Relaxed surfaces of YSbSe3 (Pnma)

Miller indices refer to the conventional cell with roughly a = 11.7 Å, b = 3.9 Å, c = 11.7 Å. A slab's termination, or an adsorbate's site, needn't be the most stable one. Unless it was free, the lattice is the bulk crystal's, which may come from another functional.

A (100) slab (4 Sb, 12 Se and 4 Y atoms), relaxed in r2SCAN:
20
Lattice="3.9379 0 0 0 11.6715 0 0 0 26.4131" pbc="T T F"
Se 2.953 4.027 7.444
Se 0.984 0.657 8.126
Y 0.984 5.553 8.748
Sb 2.953 2.023 9.224
Se 2.953 7.409 9.591
Sb 0.984 9.441 10.713
Se 0.984 4.257 11.077
Se 2.953 11.143 11.68
Y 2.953 5.887 12.323
Se 0.984 7.973 12.811
Se 2.953 2.137 13.602
Y 0.984 0.051 14.09
Se 0.984 5.308 14.734
Se 2.953 10.093 15.336
Sb 2.953 3.606 15.7
Se 0.984 1.573 16.822
Sb 0.984 7.858 17.189
Y 2.953 11.389 17.665
Se 2.953 6.493 18.287
Se 0.984 9.863 18.969
